Relaxed point defects in Zn2Be3Te5 (Cmc21)

Each is one defect in a periodic cell, named by the atoms that it adds and removes. Nearby atoms may have rearranged, and its site needn't be the most stable one. Unless it was free, the lattice is the bulk crystal's, which may come from another functional.

One interstitial H atom (Be24HTe40Zn16, charge +1), loosely relaxed in HSE06:
81
Lattice="-8.219 0 6.787 -8.219 0 -6.787 2.0548 -17.9122 0" pbc="T T T"
Te -8.218 -13.457 -4.389
Te -4.06 -13.499 -4.394
Te -6.156 -16.794 -4.33
Te -5.949 -9.789 -4.264
Te -6.168 -2.255 -4.332
Te -10.283 -2.249 -4.335
Te -8.231 -5.622 -4.203
H -7.641 -9.501 -4.082
Be -8.214 -15.714 -3.45
Be -8.223 -1.159 -3.453
Be -4.1 -1.171 -3.455
Be -4.087 -15.739 -3.45
Zn -6.121 -12.325 -3.377
Zn -10.263 -12.192 -3.376
Be -10.3 -4.507 -3.433
Be -6.161 -4.513 -3.417
Zn -4.071 -8.094 -3.327
Zn -8.618 -7.976 -3.252
Te -14.39 -4.481 -0.985
Te -10.276 -4.483 -0.983
Te -6.172 -4.481 -0.976
Te -2.065 -4.483 -0.987
Te -12.315 -15.679 -0.948
Te -8.211 -15.673 -0.944
Te -4.095 -15.676 -0.943
Te 0.009 -15.673 -0.944
Te -12.327 -1.147 -0.935
Te -8.219 -1.141 -0.934
Te -4.107 -1.146 -0.934
Te -6.149 -12.262 -0.775
Te -10.259 -12.236 -0.768
Te -2.041 -12.239 -0.777
Te -12.297 -8.286 -0.823
Te -8.192 -8.301 -0.759
Te -4.103 -8.285 -0.763
Be -14.373 -16.772 -0.066
Be -10.262 -16.778 -0.066
Be -6.154 -16.771 -0.064
Be -2.044 -16.775 -0.064
Be -12.309 -13.409 -0.059
Be 0.012 -13.399 -0.058
Zn -14.337 -9.731 -0.134
Zn -2.029 -9.704 -0.05
Be -14.384 -2.227 -0.056
Be -10.271 -2.228 -0.055
Be -6.165 -2.224 -0.053
Be -2.053 -2.227 -0.057
Be -8.212 -13.404 -0.041
Be -4.086 -13.405 -0.044
Zn -10.268 -9.705 -0.013
Zn -6.128 -9.743 -0.025
Zn -12.336 -5.764 -0.024
Zn -8.223 -5.754 0.012
Zn -0.009 -5.773 -0.045
Zn -4.118 -5.749 0.007
Te -8.214 -13.454 2.406
Te -4.094 -13.453 2.405
Te -10.255 -16.809 2.456
Te -6.156 -16.79 2.456
Te -2.05 -16.793 2.456
Te -10.268 -2.265 2.452
Te -6.169 -2.266 2.453
Te -2.106 -9.659 2.57
Te -10.355 -9.642 2.596
Te -6.205 -9.65 2.578
Te -8.23 -5.708 2.628
Te -4.119 -5.685 2.62
Te -12.34 -5.648 2.599
Be -8.21 -15.709 3.336
Be -4.101 -15.709 3.334
Be -8.216 -1.16 3.33
Be -4.116 -1.16 3.332
Zn -10.263 -12.175 3.395
Zn -6.155 -12.181 3.369
Zn -8.262 -8.247 3.378
Zn -4.171 -8.215 3.364
Be -10.268 -4.531 3.352
Be -6.176 -4.539 3.352
Te -8.218 -1.143 5.852
Te -6.146 -12.266 5.988
Te -8.192 -8.308 5.997

One interstitial H atom (Be24HTe40Zn16, atomic moments summing to 0.6 μB), relaxed in HSE06:
81
Lattice="-8.219 0 6.787 -8.219 0 -6.787 2.0548 -17.9122 0" pbc="T T T"
Te -8.215 -13.417 -4.36
Te -4.107 -13.413 -4.358
Te -6.164 -16.77 -4.315
Te -6.169 -2.259 -4.314
Te -10.276 -2.232 -4.327
Te -6.159 -9.611 -4.185
Te -8.219 -5.685 -4.161
Be -10.276 -4.527 -3.486
Be -8.218 -15.671 -3.441
Be -4.11 -15.668 -3.439
Zn -10.271 -12.136 -3.381
Zn -6.162 -12.125 -3.379
Zn -8.222 -8.223 -3.415
Zn -4.105 -8.222 -3.385
Be -6.187 -4.529 -3.385
Be -8.213 -1.139 -3.443
Be -4.119 -1.145 -3.441
Te -10.285 -4.38 -1.035
Te -12.332 -15.64 -0.928
Te -8.217 -15.639 -0.927
Te -4.106 -15.635 -0.927
Te -0.001 -15.649 -0.93
Te -14.323 -4.511 -0.933
Te -6.249 -4.518 -0.93
Te -2.064 -4.475 -0.95
Te -12.334 -1.11 -0.913
Te -8.216 -1.111 -0.912
Te -4.119 -1.133 -0.918
Te -10.274 -12.232 -0.762
Te -6.159 -12.211 -0.759
Te -2.048 -12.207 -0.764
Te -12.325 -8.314 -0.809
Te -8.209 -8.325 -0.814
Te -4.102 -8.275 -0.783
Be -14.381 -16.756 -0.056
Be -2.058 -16.755 -0.054
Be -6.158 -16.738 -0.052
Be -10.277 -16.738 -0.05
Be -12.333 -13.365 -0.025
Be -8.213 -13.365 -0.024
Be -4.102 -13.358 -0.029
Be 0.002 -13.368 -0.029
Zn -14.391 -9.674 0.003
Zn -10.269 -9.702 -0.019
Zn -6.142 -9.678 0.007
Zn -2.048 -9.669 -0.002
Zn -4.148 -5.749 0.002
Zn 0.023 -5.745 0.002
Be -6.175 -2.251 -0.042
Be -14.377 -2.248 -0.042
Be -10.275 -2.166 -0.024
Be -2.058 -2.217 -0.048
Zn -12.205 -5.832 0.052
Zn -8.371 -5.848 0.058
H -10.24 -6.446 0.498
Te -8.217 -13.416 2.431
Te -4.11 -13.415 2.426
Te -10.277 -16.769 2.476
Te -6.163 -16.771 2.473
Te -2.057 -16.768 2.474
Te -6.165 -2.258 2.473
Te -10.276 -2.249 2.48
Te -10.274 -9.607 2.589
Te -6.171 -9.608 2.605
Te -2.055 -9.624 2.599
Te -4.113 -5.685 2.626
Te -12.338 -5.678 2.667
Te -8.208 -5.675 2.671
Be -8.218 -15.674 3.348
Be -4.112 -15.669 3.346
Be -8.214 -1.146 3.348
Be -4.118 -1.138 3.342
Zn -10.269 -12.116 3.402
Zn -6.162 -12.123 3.407
Zn -8.227 -8.22 3.402
Zn -4.105 -8.221 3.375
Be -10.275 -4.534 3.392
Be -6.145 -4.527 3.401
Te -8.216 -1.134 5.872
Te -6.165 -12.211 6.026
Te -8.217 -8.273 6.004

One interstitial H atom (Be24HTe40Zn16, charge -1), relaxed in HSE06:
81
Lattice="-8.219 0 6.787 -8.219 0 -6.787 2.0548 -17.9122 0" pbc="T T T"
Te -8.224 -13.43 -4.372
Te -4.115 -13.434 -4.4
Te -6.16 -16.786 -4.34
Te -10.279 -2.289 -4.323
Te -6.162 -2.264 -4.308
Te -6.174 -9.634 -4.2
Te -8.226 -5.712 -4.168
Be -8.209 -15.696 -3.462
Be -4.112 -15.679 -3.47
Be -8.229 -1.158 -3.459
Zn -10.281 -12.147 -3.391
Zn -6.16 -12.149 -3.399
Zn -8.227 -8.243 -3.403
Zn -4.121 -8.23 -3.417
Be -10.284 -4.59 -3.382
Be -6.173 -4.552 -3.427
Be -4.102 -1.163 -3.361
Te -12.379 -15.634 -0.958
Te -8.118 -15.637 -0.962
Te -4.044 -15.616 -0.951
Te -14.403 -4.502 -0.968
Te -6.196 -4.499 -0.973
Te -2.071 -4.492 -0.969
Te -10.271 -4.438 -0.981
Te -12.447 -1.184 -1.015
Te -0.009 -15.646 -0.918
Te -8.189 -1.085 -0.941
Te -4.133 -1.138 -0.867
Te -10.291 -12.243 -0.776
Te -6.167 -12.221 -0.777
Te -2.055 -12.196 -0.781
Te -12.343 -8.298 -0.797
Te -8.229 -8.321 -0.804
Te -4.123 -8.286 -0.811
Be -14.367 -16.714 -0.094
Be -6.06 -16.706 -0.101
Be -12.378 -13.405 -0.087
Zn -12.268 -5.752 -0.051
Zn -8.303 -5.788 -0.051
Be -2.039 -16.745 -0.037
Be -8.226 -13.38 -0.035
Be -4.098 -13.35 -0.043
Be -0.007 -13.365 -0.041
Zn -14.405 -9.675 -0.021
Zn -10.292 -9.707 -0.031
Zn -6.169 -9.689 -0.019
Zn -2.066 -9.667 -0.014
Zn -4.136 -5.771 0.004
Zn -0.013 -5.778 0.005
Be -14.433 -2.244 -0.034
Be -6.195 -2.246 -0.036
Be -2.065 -2.234 -0.034
Be -10.348 -1.414 0.241
Be -9.461 -17.276 0.258
H -10.375 -0.062 0.787
Te -8.227 -13.448 2.418
Te -4.118 -13.42 2.404
Te -10.255 -16.805 2.546
Te -6.155 -16.774 2.451
Te -2.068 -16.766 2.476
Te -6.196 -2.274 2.467
Te -10.288 -9.632 2.58
Te -6.178 -9.629 2.586
Te -2.069 -9.629 2.588
Te -12.341 -5.702 2.595
Te -8.233 -5.706 2.595
Te -4.128 -5.708 2.619
Te -10.289 -2.272 2.555
Be -4.121 -1.159 3.288
Be -8.208 -15.7 3.373
Be -4.16 -15.657 3.391
Zn -10.284 -12.149 3.381
Zn -6.175 -12.143 3.389
Zn -8.233 -8.232 3.369
Zn -4.126 -8.237 3.39
Be -10.286 -4.577 3.359
Be -6.186 -4.557 3.364
Be -8.237 -1.142 3.367
Te -8.246 -1.123 5.88
Te -6.194 -12.194 6.007
Te -8.236 -8.283 5.974
